Relaxed structures: amorphous Bi65Pb13Nb12W10 oxide

A learned potential made each cell by melting and quenching, and DFT then relaxed it at 0 K.

A cell of the glass, with its volume free (Bi24Nb4O63Pb5W4), relaxed in r2SCAN+rVV10:
100
Lattice="12.0877 0 0 0 12.0877 0 0 0 12.0877" pbc="T T T"
Bi 3.286 4.157 0.074
Nb 12.075 5.982 0.32
Bi 8.874 4.752 0.416
O 7.734 2.742 0.543
O 11.012 7.965 0.459
O 4.51 2.375 0.607
O 4.221 11.075 0.749
Bi 1.159 8.934 0.911
Bi 6.957 7.528 1.205
Pb 0.048 2.663 1.385
O 6.905 5.383 1.437
Bi 9.943 9.705 1.383
O 11.191 4.8 1.482
O 1.099 6.893 1.617
O 9.676 0.18 1.709
Bi 6.316 1.658 1.679
O 2.086 3.568 1.89
O 4.253 5.602 1.992
O 8.687 8.027 2.199
O 2.93 9.09 2.449
W 4.231 10.333 2.365
O 12.033 9.602 2.496
O 5.867 9.672 2.635
O 6.04 3.467 3.034
W 5.63 5.244 3.048
O 11.019 2.145 3.324
Nb 9.679 0.688 3.44
O 8.029 1.652 3.367
O 6.546 6.811 3.507
Bi 2.245 4.881 3.586
O 3.93 11.571 3.592
Pb 11.148 6.672 3.801
O 0.192 4.828 4.194
Bi 0.788 10.357 4.444
O 11.093 11.611 4.384
O 8.639 11.282 4.521
O 4.71 5.18 4.62
Bi 8.2 7.937 4.743
O 2.259 3.248 4.94
O 0.292 8.274 5.027
Bi 3.586 1.594 5.113
O 9.624 4.292 5.196
Bi 6.458 11.164 5.159
Bi 7.805 2.861 5.253
Bi 11.354 3.058 5.346
O 9.559 1.613 5.548
O 6.642 8.955 5.803
O 2.017 0.452 5.937
O 6.59 1.178 6.03
O 7.846 6.375 6.126
O 10.595 6.584 6.1
Bi 9.957 11.395 6.319
O 9.582 9.196 6.403
O 0.06 10.456 6.53
O 4.628 11.399 6.659
Pb 5.649 5.64 6.842
Pb 1.645 5.213 6.915
O 4.282 2.222 7.035
Bi 11.574 8.391 7.014
Nb 9.399 5.418 7.077
O 7.395 11.089 7.203
O 7.834 4.066 7.457
Bi 2.564 11.246 7.53
O 10.823 4.177 7.654
O 1.978 7.627 7.814
O 3.601 4.644 7.948
Bi 7.385 9.012 7.869
Bi 5.875 0.554 7.973
O 1.408 3.137 8.219
O 5.613 7.568 8.169
Nb 3.335 2.889 8.578
O 9.24 6.403 8.601
O 3.138 0.749 8.849
O 0.852 5.71 9.013
O 7.734 1.731 9.291
O 0.694 11.205 9.258
Bi 7.168 3.738 9.473
Bi 11.873 3.883 9.531
O 6.056 9.915 9.536
O 5.025 2.72 9.593
W 2.039 7.181 9.579
O 3.061 8.78 9.948
Bi 5.046 8.047 10.115
O 3.405 6.171 10.166
O 11.461 1.31 10.626
O 2.679 2.707 10.628
O 9.098 3.593 10.638
Bi 9.801 7.752 10.587
W 0.365 11.923 10.832
O 0.82 7.539 10.889
Bi 3.956 0.963 11.051
O 10.7 5.79 11.057
Bi 8.737 1.383 11.184
O 8.147 6.717 11.522
O 1.107 4.721 11.647
O 8.79 9.607 11.573
O 1.876 0.231 11.73
Pb 6.653 10.4 11.729
O 6.793 0.458 11.753
O 11.586 10.712 11.828

A cell of the glass, with its volume free (Bi25Nb5O64Pb5W3), relaxed in r2SCAN+rVV10:
102
Lattice="12.038 0 0 0 12.038 0 0 0 12.038" pbc="T T T"
O 0.075 2.427 0.216
O 3.261 10.612 0.154
O 9.456 1.645 0.672
Nb 11.152 0.813 0.808
O 6.548 1.897 0.814
O 1.198 0.291 0.975
O 3.528 2.03 0.982
Bi 4.996 0.184 1.153
O 9.94 9.383 1.196
O 1.072 6.563 1.595
Bi 9.61 7.009 1.729
O 5.987 9.715 1.669
Nb 2.074 10.663 1.688
O 10.546 5.129 1.897
Pb 4.738 7.811 1.994
O 2.769 8.775 2.095
Bi 8.033 1.463 2.399
Bi 0.482 4.374 2.485
O 8.275 11.317 2.526
O 10.896 0.288 2.6
Bi 4.109 3.999 2.663
O 0.518 9.935 2.654
O 3.247 11.496 2.781
O 6.024 0.579 3.094
Bi 10.241 10.12 3.156
Bi 0.995 7.791 3.331
O 10.833 7.8 3.301
O 11.254 3.12 3.689
O 2.433 3.337 3.675
Bi 6.67 10.385 3.727
O 8.156 8.754 3.818
O 3.775 5.829 3.978
O 5.447 3.28 4.057
O 5.005 8.263 4.135
O 0.453 5.494 4.343
Bi 11.447 1.275 4.727
O 9.455 1.801 5.105
Bi 5.376 1.526 5.201
Nb 4.571 6.874 5.343
Bi 10.87 4.622 5.44
Bi 8.358 7.354 5.444
Pb 3.162 10.075 5.645
O 7.751 11.305 5.684
Bi 2.474 4.08 5.831
O 6.413 6.609 5.87
O 0.667 10.258 5.899
O 3.458 2.182 6.116
O 12.011 2.95 6.189
O 3.312 7.827 6.338
O 6.832 2.543 6.436
O 5.502 9.758 6.43
O 4.323 5.148 6.619
O 10.875 11.988 6.942
Bi 8.582 1.275 6.973
O 8.185 8.774 6.951
Nb 7.07 10.315 7.111
O 11.839 5.245 7.409
W 0.437 11.244 7.393
O 8.659 5.922 7.535
O 2.459 11.145 7.583
Bi 6.135 4.503 7.686
O 6.098 0.084 7.792
O 0.946 1.044 7.856
O 2.108 3.44 8.135
Bi 3.104 1.456 8.214
O 9.576 2.819 8.174
Pb 0.8 7.367 8.16
Bi 11.956 3.192 8.326
O 10.644 7.68 8.843
O 0.137 10.167 8.787
Pb 4.974 8.492 8.891
O 4.677 3.472 9.06
W 9.333 6.492 9.075
O 7.258 10.32 9.118
O 5.523 6.119 9.181
Bi 3.196 5.033 9.528
O 4.628 10.823 9.623
W 6.194 11.892 9.645
O 7.647 1.068 9.674
O 2.884 8.455 9.754
O 9.908 5.025 9.949
O 8.055 7.265 10.042
O 7.22 3.85 10.245
Bi 2.441 10.571 10.159
Bi 8.96 2.654 10.285
O 1.04 6.494 10.31
O 2.182 1.006 10.419
O 5.056 1.132 10.462
O 2.289 3.663 11.06
Bi 6.194 6.223 11.169
O 5.651 8.303 11.226
Bi 10.912 9.339 11.24
Bi 5.46 3.032 11.275
O 4.113 5.677 11.472
O 6.628 11.339 11.488
Pb 11.649 5.205 11.561
O 10.943 11.584 11.572
Bi 2.258 7.545 11.793
O 0.92 9.343 11.804
Nb 1.966 2.013 11.902
O 10.582 7.171 11.872
Bi 7.296 9.475 12.028

A cell of the glass, with its volume free (Bi24Nb4O63Pb5W4), relaxed in r2SCAN+rVV10:
100
Lattice="12.0569 0 0 0 12.0569 0 0 0 12.0569" pbc="T T T"
O 1.499 0.422 0.128
O 8.441 9.021 0.264
O 1.096 3.491 0.558
Bi 9.709 7.245 0.832
Bi 4.297 7.886 0.845
O 8.03 2.335 1.008
O 5.793 3.917 0.987
Nb 9.424 10.567 1.085
W 6.265 2.165 1.195
Bi 1.057 10.028 1.224
O 3.967 1.979 1.284
O 2.241 8.154 1.326
O 10.825 9.006 1.278
O 11.115 11.585 1.339
O 11.591 5.844 1.472
W 0.05 4.156 1.853
O 10.769 2.992 2.075
O 3.885 6.26 2.242
O 2.643 11.239 2.352
Bi 2.159 1.281 2.453
Pb 6.452 5.542 2.523
O 8.601 10.739 2.684
O 6.378 1.512 2.889
O 9.254 7.361 2.908
O 8.32 4.274 2.997
Bi 2.045 7.139 3.227
Bi 8.717 2.24 3.309
O 1.005 4.224 3.334
O 0.86 9.201 3.278
Bi 10.644 8.947 3.891
O 3.553 1.658 4.032
O 4.924 10.911 4.014
O 5.702 4.235 4.103
Bi 6.706 9.622 4.069
Bi 9.833 5.526 4.201
O 0.911 0.22 4.275
O 3.401 8.289 4.409
Bi 3.649 3.915 4.49
Bi 2.785 10.487 4.465
O 10.527 1.819 4.915
O 11.269 7.212 4.914
Bi 5.223 0.793 5.105
O 8.027 5.99 5.342
O 8.726 9.019 5.319
O 7.291 11.244 5.384
Nb 11.627 0.446 5.484
O 8.109 2.876 5.5
O 6.058 8.329 5.735
O 10.722 10.778 5.664
O 3.729 5.621 6.095
O 4.377 2.933 6.244
Bi 6.722 4.375 6.187
O 10.591 4.653 6.166
O 3.732 11.808 6.239
Nb 8.843 10.837 6.402
Bi 4.122 7.682 6.606
Bi 0.072 6.083 6.781
Bi 7.903 7.638 6.852
Bi 9.694 2.886 7.041
O 0.335 0.85 7.073
O 9.27 0.402 7.225
O 1.433 3.996 7.373
O 10.18 7.012 7.629
Pb 2.637 0.796 7.793
Bi 3.449 4.29 7.914
O 8.478 9.888 7.906
O 8.102 4.049 7.995
O 5.753 6.692 8.005
O 0.899 7.877 8.102
O 2.028 10.605 8.285
O 3.198 6.481 8.69
Bi 0.115 9.736 8.757
O 11.7 5.515 8.967
O 4.379 8.793 9.08
Pb 0.401 3.361 9.271
W 10.041 6.624 9.461
O 8.406 7.432 9.507
O 4.024 11.605 9.497
Bi 9.146 0.103 9.687
Nb 4.972 6.586 9.759
W 3.251 9.992 9.757
O 9.509 2.124 9.854
Bi 1.483 6.771 10.055
Pb 7.909 3.66 10.24
O 2.026 4.589 10.154
O 5.068 4.802 10.177
O 11.182 11.718 10.229
O 10.977 7.789 10.441
Pb 7.251 9.216 10.412
O 1.488 9.348 10.369
O 3.436 2.285 10.49
O 9.605 5.192 10.493
O 6.067 7.449 11.038
O 3.531 6.861 11.224
O 3.652 9.91 11.519
Bi 3.79 0.559 11.651
Bi 3.455 4.012 11.702
O 6.007 1.095 11.817
Bi 11.554 1.009 11.893
O 8.811 11.769 11.881

A cell of the glass, with its volume free (Bi23Nb5O63Pb4W4), relaxed in r2SCAN+rVV10:
99
Lattice="12.1016 0 0 0 12.1016 0 0 0 12.1016" pbc="T T T"
O 1.72 2.588 0.094
Pb 7.301 4.661 0.117
O 10 10.642 0.05
O 5.228 5.705 0.222
Nb 3.319 1.586 0.427
O 2.273 5.939 0.408
O 10.352 3.604 0.638
Bi 11.469 5.757 0.619
O 4.211 8.212 0.678
O 2.719 11.93 0.704
Bi 11.627 11.574 0.948
O 4.167 3.32 1.031
O 9.482 6.336 1.184
O 0.192 7.722 1.209
Bi 8.743 9.504 1.235
O 7.234 11.059 1.192
Bi 7.32 1.117 1.515
O 5.128 1.064 1.658
O 2.155 9.301 1.814
O 10.267 0.871 1.902
Bi 4.007 10.49 1.892
Bi 11.695 2.807 2.056
O 6.959 6.638 2.095
Bi 4.757 6.701 2.181
O 11.972 4.97 2.475
O 6.497 3.27 2.562
O 2.841 1.842 2.677
W 4.814 2.81 2.83
Nb 8.726 6.641 2.921
O 5.221 8.699 3.113
Bi 0.707 8.381 3.155
O 9.976 10.506 3.196
O 0.405 0.448 3.525
O 10.301 7.655 3.485
O 4.154 4.322 3.582
O 2.892 11.324 3.553
O 7.872 0.804 3.679
O 2.085 6.915 3.68
O 10.534 2.798 3.878
W 2.072 0.793 4.032
Bi 1.742 4.814 4.031
O 8.829 5.213 3.998
Bi 10.016 0.58 4.052
O 7.893 8.238 4.052
O 5.492 11.066 4.309
O 4.979 1.791 4.365
Nb 6.263 9.312 4.536
Bi 9.656 9.289 4.884
O 1.907 2.408 5.02
O 7.776 10.445 5.33
Bi 6.552 0.453 5.365
O 0.108 5.002 5.473
Bi 10.206 4.161 5.558
O 2.309 0.12 5.809
Pb 4.935 4.231 6.116
O 5.569 8.596 6.053
O 2.619 4.956 6.177
O 10.428 1.994 6.519
Bi 3.663 10.595 6.758
O 10.048 11.297 6.881
Bi 2.311 1.817 7.205
O 5.712 11.145 7.227
O 4.301 2.462 7.256
Nb 1.085 5.16 7.407
W 10.479 0.679 7.747
O 7.004 3.267 7.716
O 11.241 4.843 7.723
Bi 7.092 9.609 7.787
O 8.508 5.524 8.094
O 5.62 5.577 8.07
O 1.447 6.776 8.102
Bi 3.849 7.391 8.124
O 3.322 0.032 8.233
O 0.036 0.567 8.416
O 3.116 9.393 8.51
O 1.657 3.97 8.716
W 6.975 4.668 8.852
O 5.721 8.392 8.884
O 9.341 1.021 9.065
Pb 5.635 1.566 9.076
O 7.363 11.02 9.368
Bi 10.135 5.26 9.458
O 11.206 3.217 10.089
O 8.657 3.824 10.054
Pb 2.889 11.024 10.128
Bi 0.875 2.086 10.207
O 5.979 3.753 10.186
O 3.816 6.817 10.179
O 7.282 6.064 10.403
O 3.809 1.434 10.771
Bi 5.899 7.674 10.97
Bi 9.641 2.132 11.13
O 4.997 10.628 11.054
Nb 6.793 11.022 11.124
Bi 3.621 4.823 11.244
O 7.016 0.776 11.347
O 11.616 0.879 11.453
O 7.624 9.259 11.474
Bi 2.171 8.014 12.07

A cell of the glass, with its volume free (Bi24Nb4O63Pb5W4), relaxed in r2SCAN+rVV10:
100
Lattice="11.8571 0 0 0 11.8571 0 0 0 11.8571" pbc="T T T"
O 7.17 8.763 0.107
O 8.354 2.325 0.319
O 0.302 6.059 0.255
W 2.68 8.474 0.266
O 3.026 1.972 0.432
O 0.211 1.436 0.474
W 10.142 2.007 0.52
O 8.639 6.046 0.572
Bi 8.882 10.041 0.591
Bi 5.622 10.396 0.562
Pb 3.859 5.274 0.933
Bi 1.329 3.046 1.13
O 10.703 3.6 1.089
O 2.597 10.012 1.132
Nb 4.696 2.124 1.399
Bi 6.929 7.101 1.59
O 2.455 7.269 1.684
O 9.906 0.773 1.845
O 10.811 7.357 1.932
O 7.353 10.978 2
O 5.118 0.497 2.057
O 5.995 3.391 2.128
O 5.567 9.112 2.34
O 8.422 8.685 2.5
Bi 0.618 6.283 2.61
O 4.767 5.986 2.851
Bi 0.025 11.414 2.888
O 1.379 1.355 2.973
Bi 7.657 1.536 2.962
O 3.651 2.768 3.043
Nb 7.021 9.876 3.655
O 9.126 2.921 3.93
O 7.347 5.029 3.893
O 10.459 10.059 3.897
Bi 9.919 7.982 3.962
O 0.554 7.876 4.074
Bi 3.031 0.926 4.207
Bi 5.227 4.034 4.182
O 10.399 5.325 4.18
Bi 4.429 7.543 4.186
O 6.52 7.932 4.214
O 1.568 10.823 4.407
Pb 11.729 2.748 4.473
O 7.88 11.736 4.482
O 11.041 0.632 4.555
O 6.359 2.112 4.653
W 8.856 4.565 4.733
O 5.565 10.437 4.757
O 8.268 9.315 5.152
O 2.333 5.087 5.257
Bi 1.486 9.057 5.551
O 1.911 2.057 5.653
Bi 9.7 11.021 5.689
O 5.193 6.389 5.841
O 8.625 6.422 5.762
Bi 6.187 0.277 6.036
O 4.062 3.231 6.376
O 8.739 3.931 6.432
Bi 6.956 7.616 6.351
W 2.362 3.861 6.518
O 11.532 9.5 6.587
O 0.39 3.607 6.775
O 2.915 11.186 7.175
Bi 0.84 0.203 7.262
O 7.666 11.242 7.458
O 10.474 1.361 7.801
Bi 6.492 3.946 7.797
Bi 9.479 5.975 7.868
O 9.234 8.069 8.024
O 2.474 4.596 8.176
O 7.385 5.878 8.234
O 5.156 0.924 8.301
Nb 4.133 11.292 8.629
Bi 11.553 2.944 8.741
O 5.253 9.84 8.651
O 1.379 1.652 8.771
Bi 11.158 9.057 8.811
O 0.676 10.762 8.939
Bi 8.778 0.863 9.137
Bi 7.645 9.669 9.079
O 9.7 10.552 9.119
O 7.813 3.086 9.239
O 5.356 4.427 9.561
Pb 5.037 6.803 9.803
Pb 3.525 2.594 9.871
O 10.39 5.866 10.115
Bi 1.201 5.743 10.154
O 3.361 11.617 10.286
O 10.331 1.568 10.557
O 1.51 3.777 10.847
O 7.634 11.064 10.832
O 1.384 8.709 10.928
O 3.021 6.522 10.983
Pb 1.236 11.39 11.047
Bi 7.024 3.927 11.157
O 10.021 8.417 11.204
O 5.526 2.421 11.538
O 4.356 8.664 11.463
O 5.687 6.057 11.839
Nb 10.257 6.685 11.809

A cell of the glass, with its volume free (Bi25Nb5O64Pb5W3), relaxed in r2SCAN+rVV10:
102
Lattice="12.134 0 0 0 12.134 0 0 0 12.134" pbc="T T T"
Bi 3.776 1.076 0.085
O 10.64 9.39 0.08
Bi 6.409 10.934 0.185
O 11.183 6.593 0.623
Bi 0.48 11.243 0.588
O 11.221 2.894 1.118
O 2.25 6.861 1.162
O 2.439 11.977 1.182
Bi 9.159 8.335 1.253
O 1.291 9.366 1.389
O 5.177 0.139 1.585
O 8.127 10.386 1.582
Bi 3.996 5.693 1.662
O 3.927 2.46 1.921
O 8.507 2.857 2.08
Pb 12.068 5.342 2.268
W 10.147 2.315 2.426
O 4.919 9.785 2.384
O 6.501 7.35 2.536
O 10.245 0.535 2.558
Bi 6.138 1.975 2.623
Nb 2.046 8.211 2.66
O 2.577 4.616 2.914
O 10.132 9.179 2.994
O 3.84 7.52 3.105
Bi 3.592 11.447 3.173
O 10.196 6.154 3.326
O 0.678 7.264 3.473
W 5.687 8.536 3.52
Nb 3.249 2.986 3.634
Bi 8.723 10.955 3.557
O 7.167 0.465 3.819
O 1.813 1.809 3.867
O 10.71 3.095 3.948
O 5.152 3.876 3.902
O 2.398 9.575 3.984
O 4.632 1.314 4.22
O 7.144 9.441 4.182
Bi 10.754 7.83 4.516
Bi 9.021 4.945 4.941
O 4.765 10.704 5.08
Pb 0.081 1.391 5.193
O 5.231 7.832 5.19
O 3.031 3.678 5.517
O 8.839 7.176 5.593
O 10.662 10.384 5.615
Bi 5.816 0.28 5.689
Bi 4.744 5.137 5.697
Pb 1.004 5.245 5.719
O 10.715 5.377 6.136
Pb 3.31 9.18 6.14
O 7.025 5.462 6.233
O 0.658 8.592 6.281
O 1.149 11.492 6.366
O 0.587 3.058 6.606
W 12.094 10.186 6.641
Bi 7.127 7.739 6.739
O 8.883 3.379 6.758
O 4.094 0.617 7.145
O 2.8 6.167 7.054
O 4.999 3.772 7.406
Bi 3.05 2.738 7.584
Bi 10.967 3.646 7.878
Bi 7.44 4.364 8.022
O 0.264 5.797 8.025
Bi 10.508 7.049 7.977
O 11.597 10.267 8.369
O 6.447 6.452 8.548
O 8.31 8.241 8.625
O 3.374 10.476 8.585
O 9.303 5.443 8.718
O 6.263 0.079 8.755
Nb 2.026 6.424 8.77
O 11.092 1.531 8.862
Nb 4.374 12.089 8.945
O 1.698 8.221 9.076
O 2.492 4.262 9.22
Bi 0.648 12.108 9.413
O 3.514 1.458 9.597
O 3.734 6.723 9.725
O 5.603 9.05 9.866
Bi 7.618 1.047 10.048
Nb 6.894 7.793 10.033
O 10.764 7.357 10.146
Bi 4.88 5.062 10.159
Bi 9.756 9.885 10.277
O 11.393 3.929 10.425
Bi 3.287 9.326 10.384
O 1.155 6.008 10.621
O 11.117 11.682 10.728
O 1.441 10.623 10.913
O 4.382 11.384 10.901
O 8.201 11.372 10.858
Bi 10.804 1.861 10.977
O 0.75 1.444 11.13
Pb 9.836 5.466 11.126
Bi 1.537 4.006 11.152
O 6.263 6.415 11.197
O 8.09 8.62 11.299
Bi 0.322 7.795 11.546
O 6.421 1.034 11.729
O 3.658 4.593 11.875
